Relaxed structures from a DFT study of one Pb atom on free-standing monolayer 1H-TaS2 with one S vacancy in the upper face

They can include metastable forms and reference structures, such as a clean host or a free molecule. Learned potentials proposed many of the starting structures, and made any amorphous part.

A slab (PbS31Ta16), relaxed in rev-vdW-DF2:
48
Lattice="13.3021 0 0 -6.6511 11.52 0 0 0 17" pbc="T T F"
S 1.648 2.89 6.447
S 11.604 2.906 6.426
S 4.927 8.591 6.425
S 8.31 8.6 6.431
S -3.33 11.509 6.446
S 3.249 11.494 6.417
S 6.631 11.518 6.423
S -0.02 5.749 6.497
S -1.686 8.623 6.509
S 1.626 8.611 6.489
S 4.966 2.877 6.558
S 8.266 2.875 6.556
S 3.306 5.736 6.575
S 6.614 5.734 6.551
S 9.94 5.744 6.579
S -0.037 11.516 6.58
Ta 1.655 0.96 7.929
Ta 11.574 0.951 7.87
Ta 6.609 9.566 7.87
Ta -0.024 3.808 8.03
Ta -3.368 9.599 8.026
Ta 3.302 9.591 8.014
Ta 8.355 0.94 8.096
Ta 4.91 0.954 8.105
Ta 3.269 3.784 8.11
Ta 6.621 3.831 8.132
Ta 9.984 3.762 8.095
Ta -1.63 6.714 8.091
Ta 1.6 6.728 8.094
Ta 8.251 6.746 8.094
Ta 4.983 6.752 8.101
Ta -0.002 9.533 8.091
S 1.568 2.776 9.614
S 11.682 2.759 9.596
S 3.303 5.745 9.638
S 9.942 5.744 9.62
S -1.734 8.652 9.636
S 4.996 8.734 9.605
S 8.226 8.738 9.586
S -3.465 11.496 9.608
S -0.029 11.512 9.625
S 3.407 11.483 9.61
S 4.948 2.864 9.681
S 8.293 2.859 9.669
S -0.022 5.696 9.656
S 6.618 5.763 9.677
S 1.68 8.646 9.653
Pb 6.278 11.315 10.583

A slab (PbS31Ta16), relaxed in rev-vdW-DF2:
48
Lattice="13.3021 0 0 -6.6511 11.52 0 0 0 17" pbc="T T F"
Pb 11.839 0.805 6.075
S -1.683 2.95 7.686
S 1.666 2.869 7.704
S 4.989 2.856 7.729
S 8.277 2.861 7.722
S 0.008 5.718 7.741
S 6.638 5.711 7.73
S 1.668 8.594 7.739
S 4.965 8.583 7.702
S 8.334 8.584 7.717
S 3.22 11.442 7.685
S -3.3 11.47 7.717
S 3.331 5.717 7.781
S 9.954 5.733 7.776
S -1.68 8.611 7.758
S -0.023 11.493 7.775
S -6.612 11.457 8.318
Ta 4.952 0.974 9.321
Ta 8.319 0.964 9.305
Ta 1.906 1.055 9.323
Ta 11.408 1.053 9.306
Ta 0.007 3.807 9.3
Ta 3.331 3.756 9.315
Ta 6.638 3.808 9.3
Ta 9.94 3.773 9.305
Ta -1.64 6.679 9.317
Ta 1.643 6.694 9.322
Ta 5.029 6.699 9.315
Ta 8.248 6.687 9.321
Ta 6.654 9.282 9.323
Ta 0.014 9.54 9.316
Ta -3.334 9.564 9.324
Ta 3.324 9.551 9.298
S 9.964 5.719 10.85
S -0.005 11.492 10.85
S 1.628 2.85 10.918
S 8.297 2.85 10.875
S 11.646 2.839 10.883
S 4.999 2.859 10.892
S -0.002 5.699 10.884
S 3.329 5.718 10.85
S 6.641 5.701 10.891
S -1.671 8.606 10.881
S 1.681 8.614 10.884
S 4.963 8.626 10.919
S 8.328 8.604 10.925
S -3.321 11.465 10.925
S 3.329 11.474 10.882

A slab (PbS31Ta16), relaxed in rev-vdW-DF2:
48
Lattice="13.3021 0 0 -6.6511 11.52 0 0 0 17" pbc="T T F"
S 1.661 2.917 6.426
S 11.611 2.92 6.417
S 4.96 8.61 6.448
S 8.307 8.612 6.448
S -3.307 11.505 6.433
S 3.272 11.499 6.425
S 6.629 11.501 6.424
S -0.007 5.768 6.489
S -1.673 8.631 6.51
S 1.649 8.625 6.498
S 6.634 0.001 6.58
S 4.979 2.885 6.553
S 8.282 2.885 6.557
S 6.629 5.743 6.558
S 3.324 5.75 6.576
S 9.948 5.755 6.58
Ta 1.658 0.974 7.873
Ta 11.6 0.982 7.87
Ta 6.634 9.57 7.93
Ta -0.016 3.826 8.014
Ta -3.358 9.6 8.028
Ta 3.329 9.6 8.031
Ta 4.92 0.961 8.096
Ta 8.373 0.954 8.096
Ta 3.28 3.79 8.101
Ta 6.632 3.833 8.132
Ta 10.002 3.776 8.095
Ta -1.619 6.716 8.091
Ta 1.611 6.731 8.094
Ta 4.996 6.759 8.11
Ta 8.268 6.752 8.105
Ta 0.008 9.535 8.093
S 6.636 0 9.621
S -1.603 2.79 9.61
S 1.572 2.789 9.607
S 3.315 5.749 9.638
S 9.956 5.75 9.625
S -1.722 8.656 9.637
S 5.018 8.735 9.615
S 8.252 8.734 9.608
S -3.467 11.51 9.589
S 3.44 11.505 9.598
S 4.957 2.87 9.676
S 8.309 2.87 9.669
S -0.009 5.704 9.653
S 6.632 5.765 9.682
S 1.694 8.652 9.656
Pb -0.033 0.383 10.583
